Relaxed point defects in Sn2GeSi (I-42d)

Each is one defect in a periodic cell, named by the atoms that it adds and removes. Nearby atoms may have rearranged, and its site needn't be the most stable one. Unless it was free, the lattice is the bulk crystal's, which may come from another functional.

Pb in place of one Sn atom (Ge32PbSi32Sn63), relaxed in r2SCAN:
128
Lattice="12.139 12.139 0 -12.139 12.139 0 0 12.139 12.1391" pbc="T T T"
Si -3.033 3.038 0.001
Ge -6.069 6.075 0
Ge 0.003 6.072 0.001
Ge 6.075 6.076 0.001
Si -9.107 9.108 0.001
Si -3.035 9.107 0
Si 3.037 9.107 0
Si 9.1 9.103 0.002
Ge -6.068 12.145 0.002
Ge 0.001 12.142 -0.001
Si -3.036 15.177 0
Si 3.035 15.177 0
Sn -1.564 4.564 1.519
Sn -4.516 7.586 1.516
Sn 1.556 7.584 1.516
Sn -7.617 10.616 1.517
Sn -1.553 10.622 1.518
Sn 4.518 10.623 1.518
Pb -10.584 13.661 1.518
Sn -4.515 13.654 1.518
Sn 1.554 13.653 1.516
Sn 7.623 13.655 1.516
Sn -7.617 16.7 1.517
Sn -1.554 16.692 1.518
Sn 4.516 16.693 1.518
Sn -4.515 19.722 1.517
Sn 1.553 19.722 1.516
Sn -1.56 22.753 1.517
Si -3.039 6.081 3.038
Si 3.036 6.073 3.039
Ge -6.069 9.104 3.03
Ge -0.002 9.105 3.033
Ge 6.069 9.106 3.032
Si -3.033 12.141 3.038
Si 3.037 12.143 3.037
Si 9.106 12.143 3.034
Ge -6.075 15.175 3.033
Ge -0.002 15.176 3.033
Ge 6.069 15.177 3.033
Si -3.033 18.212 3.038
Si 3.037 18.213 3.038
Ge 0.001 21.246 3.032
Ge 12.102 15.211 3.066
Si 3.063 24.253 3.064
Sn -4.553 22.795 4.55
Sn -1.516 7.55 4.555
Sn -4.556 10.654 4.552
Sn 1.516 10.654 4.551
Sn -7.576 13.615 4.563
Sn -1.516 13.62 4.553
Sn 4.555 13.621 4.553
Sn -10.623 16.733 4.563
Sn -4.554 16.723 4.551
Sn 1.516 16.726 4.551
Sn 7.587 16.724 4.552
Sn -7.584 19.69 4.553
Sn -1.514 19.691 4.551
Sn 4.554 19.692 4.553
Sn 1.514 22.79 4.558
Sn -1.521 25.756 4.559
Si -0.001 6.077 6.077
Ge -3.034 9.108 6.068
Ge 3.036 9.107 6.07
Si -6.064 12.141 6.078
Si -0.001 12.141 6.07
Si 6.071 12.142 6.07
Ge -9.102 15.175 6.07
Ge -3.034 15.177 6.07
Ge 3.037 15.179 6.069
Ge 9.103 15.175 6.071
Si -6.069 18.211 6.071
Si 0 18.213 6.07
Si 6.07 18.211 6.068
Ge -3.033 21.247 6.069
Ge 3.032 21.244 6.07
Si 0 24.281 6.074
Sn -1.482 10.618 7.587
Sn -4.587 13.658 7.59
Sn 1.481 13.658 7.585
Sn -7.55 16.688 7.588
Sn -1.479 16.688 7.585
Sn 4.591 16.689 7.585
Sn -10.658 19.728 7.589
Sn -4.587 19.727 7.589
Sn 1.482 19.727 7.587
Sn 7.551 19.726 7.587
Sn -7.551 22.759 7.585
Sn -1.481 22.757 7.588
Sn 4.589 22.754 7.585
Sn -4.587 25.797 7.586
Sn 1.483 25.796 7.59
Sn -1.482 28.826 7.585
Si 0.001 9.106 9.103
Ge -3.039 12.143 9.1
Ge 3.032 12.143 9.101
Si -6.066 15.178 9.108
Si 0.004 15.178 9.106
Si 6.076 15.177 9.101
Ge -9.106 18.212 9.102
Ge -3.035 18.21 9.102
Ge 3.034 18.215 9.096
Ge 9.103 18.21 9.102
Si -6.069 21.248 9.107
Si 0.002 21.245 9.107
Si 6.07 21.245 9.107
Ge -3.038 24.28 9.102
Ge 3.035 24.278 9.102
Si 0.001 27.317 9.107
Sn -1.525 13.691 10.613
Sn -4.549 16.656 10.625
Sn 1.522 16.663 10.614
Sn -7.59 19.761 10.622
Sn -1.518 19.759 10.623
Sn 4.551 19.757 10.621
Sn -10.62 22.719 10.614
Sn -4.551 22.725 10.624
Sn 1.52 22.724 10.622
Sn 7.59 22.723 10.62
Sn -7.579 25.828 10.612
Sn -1.52 25.828 10.62
Sn 4.551 25.829 10.621
Sn -4.551 28.794 10.622
Sn 1.519 28.795 10.622
Sn -1.521 31.9 10.619
Si 3.068 15.207 12.106
Ge 6.072 24.28 12.137
Ge 12.113 24.254 12.112
Ge -0.001 30.352 12.137
